Relaxed structures: P42/mnm IrO2(110) on Fm-3m YSb(100)

2 cells of IrO2(110) on 2 of YSb(100), with [1-10] along [001]; the film is strained by −2.0% and −2.1% in the plane and +0.9% along its normal. The learned potential PET-MAD placed the film on the substrate, for up to three pairs of terminations. DFT then relaxed up to 6 Å on each side of the interface, with the rest of the substrate held and the rest of the film rigid, and the same atoms of each slab alone.

The interface (16 Ir, 32 O, 8 Sb and 8 Y atoms), relaxed in r2SCAN+rVV10:
64
Lattice="4.3787 4.3787 0 -4.3787 4.3787 0 0 0 38.4" pbc="T T F"
Sb -0.003 0.008 7.697
Sb -0.003 4.386 7.697
Y -2.193 2.198 7.946
Y 2.186 2.198 7.946
Y 0.001 0.006 10.855
Sb -2.191 2.196 10.935
Sb 2.188 2.196 10.935
Y 0.001 4.385 10.855
Y 2.142 6.468 13.885
Sb -0.22 4.376 13.983
Sb 0.017 8.708 13.959
Y 2.054 2.284 14.147
Sb 1.214 4.963 16.354
Y -0.047 8.185 17.071
Sb -2.17 6.077 17.44
Y -0.859 3.005 17.708
O 3.438 5.15 18.551
O 1.29 7.306 18.566
O 0.925 4.785 19.696
Ir 1.238 2.848 19.817
Ir -1.008 5.092 19.829
O -0.748 3.107 19.889
Ir 2.248 6.108 19.936
O -1.215 7.019 20.007
Ir 0.135 8.374 19.965
O -2.906 5.331 20.129
O 3.342 5.029 21.172
O 1.171 7.205 21.172
O 1.206 2.923 21.88
O -0.936 5.065 21.883
O -1.237 2.622 23.116
Ir 0.111 3.969 23.122
O -3.425 4.813 23.108
Ir 3.392 5.062 23.133
Ir -2.077 6.161 23.104
Ir 1.203 7.252 23.134
O -0.732 7.506 23.149
O 1.457 5.316 23.157
O 1.203 2.872 24.363
O -0.986 5.062 24.363
O 3.397 5.068 25.088
O 1.208 7.258 25.088
Ir 1.207 2.878 26.329
O 0.951 4.811 26.286
Ir -0.983 5.068 26.329
Ir 2.297 6.158 26.329
O -1.238 7 26.286
Ir 0.108 8.347 26.329
O -0.735 3.125 26.378
O -2.924 5.314 26.378
O 3.336 5.007 27.546
O 1.147 7.196 27.546
O 1.27 2.947 28.28
O -0.919 5.136 28.28
O -1.177 2.688 29.526
O -3.366 4.877 29.526
Ir 3.46 5.137 29.465
Ir 1.271 7.327 29.465
Ir 0.174 4.04 29.555
O 1.528 5.393 29.639
Ir -2.015 6.23 29.555
O -0.661 7.583 29.639
O 1.237 2.914 30.727
O -0.952 5.104 30.727

The strained slab of P42/mnm IrO2(110) alone (16 Ir and 32 O atoms), relaxed in r2SCAN+rVV10:
48
Lattice="4.3787 4.3787 0 -4.3787 4.3787 0 0 0 25.6" pbc="T T F"
O 3.437 5.1 6.779
O 1.248 7.29 6.779
O -0.673 3.179 7.933
O -2.863 5.369 7.933
O 1.006 4.859 7.989
Ir 2.356 6.209 7.968
O -1.183 7.048 7.989
Ir 0.167 8.398 7.969
Ir 1.263 2.927 8.056
Ir -0.926 5.116 8.056
O 3.44 5.103 9.229
O 1.251 7.293 9.229
O 1.154 2.815 9.97
O -1.036 5.004 9.97
O -1.232 2.62 11.216
Ir 0.118 3.969 11.2
O -3.421 4.81 11.216
Ir 3.404 5.067 11.184
O 1.466 5.319 11.159
Ir -2.071 6.158 11.2
Ir 1.215 7.256 11.184
O -0.723 7.508 11.159
O 1.218 2.879 12.438
O -0.971 5.068 12.438
O 3.412 5.075 13.164
O 1.223 7.264 13.164
Ir 1.222 2.885 14.405
O 0.966 4.817 14.362
Ir -0.968 5.074 14.405
Ir 2.312 6.164 14.405
O -1.224 7.007 14.362
Ir 0.123 8.354 14.405
O -0.72 3.131 14.454
O -2.909 5.32 14.454
O 3.351 5.013 15.622
O 1.161 7.203 15.622
O 1.285 2.953 16.356
O -0.904 5.143 16.356
Ir 3.475 5.144 17.541
Ir 1.286 7.333 17.541
O -1.162 2.695 17.602
Ir 0.189 4.047 17.631
O -3.352 4.884 17.602
Ir -2.001 6.236 17.631
O 1.543 5.4 17.715
O -0.646 7.589 17.715
O 1.252 2.921 18.803
O -0.937 5.11 18.803
